Relaxed point defects in Ca2Ni2H5 (P4/mmm)

Each is one defect in a periodic cell, named by the atoms that it adds and removes. Nearby atoms may have rearranged, and its site needn't be the most stable one. Unless it was free, the lattice is the bulk crystal's, which may come from another functional.

One interstitial He atom (Ca16H40HeNi16), relaxed in r2SCAN with the lattice free:
73
Lattice="-6.8859 -6.8819 0 -6.8859 6.8819 0 0 6.8819 -7.3283" pbc="T T T"
Ca -10.323 3.446 -7.302
Ca -6.88 6.886 -7.315
Ca -3.437 6.877 -7.302
H -8.616 8.602 -7.326
Ca -6.88 10.319 -7.315
H -5.15 8.602 -7.24
Ni -5.088 1.72 -5.757
Ni -8.593 1.72 -5.602
H -6.899 1.72 -5.6
Ni -5.167 5.145 -5.589
Ni -12.053 5.177 -5.589
Ni -8.611 5.171 -5.605
Ni -1.725 5.152 -5.605
Ni -8.606 8.602 -5.598
H -6.891 -1.732 -5.461
H -8.611 -0.011 -5.458
H -5.16 0.023 -5.451
H -3.43 1.72 -5.465
H -5.16 3.418 -5.451
H -1.718 3.437 -5.456
H -8.611 3.452 -5.458
H -10.328 5.171 -5.453
H -6.891 5.173 -5.461
H -3.442 5.152 -5.453
H -8.604 6.886 -5.456
Ni -5.158 8.602 -5.547
H -10.309 1.72 -5.425
H -12.048 3.453 -5.43
H -5.163 6.87 -5.43
H -6.887 8.602 -5.436
Ca -6.982 -0.138 -3.664
He -6.083 1.72 -3.664
Ca -10.343 3.438 -3.664
Ca -3.405 3.465 -3.664
Ca -6.982 3.579 -3.664
Ca -10.291 6.857 -3.664
Ca -6.882 6.91 -3.664
Ca -3.457 6.885 -3.664
Ca -6.882 10.295 -3.664
H -6.891 -1.732 -1.867
H -8.611 -0.011 -1.87
H -5.16 0.023 -1.877
H -10.309 1.72 -1.903
H -3.43 1.72 -1.864
H -5.16 3.418 -1.877
H -1.718 3.437 -1.872
H -12.048 3.453 -1.898
H -8.611 3.452 -1.87
H -10.328 5.171 -1.875
H -6.891 5.173 -1.867
H -3.442 5.152 -1.875
H -8.604 6.886 -1.872
H -5.163 6.87 -1.898
H -6.887 8.602 -1.893
Ni -12.044 1.72 -1.781
Ni -8.611 -1.73 -1.723
Ni -5.167 -1.705 -1.739
Ni -8.593 1.72 -1.727
H -6.899 1.72 -1.729
Ni -1.72 1.72 -1.73
Ni -5.167 5.145 -1.739
Ni -8.611 5.171 -1.723
Ni -5.088 1.72 -1.571
H -12.036 1.72 -0.088
Ca -6.88 -3.445 -0.013
H -8.605 -1.72 0
H -5.163 -1.72 0
Ca -10.323 -0.005 -0.027
H -1.73 1.72 -0.003
Ca -10.323 3.446 -0.027
H -8.605 5.161 0
H -5.163 5.161 0
Ca -6.88 6.886 -0.013
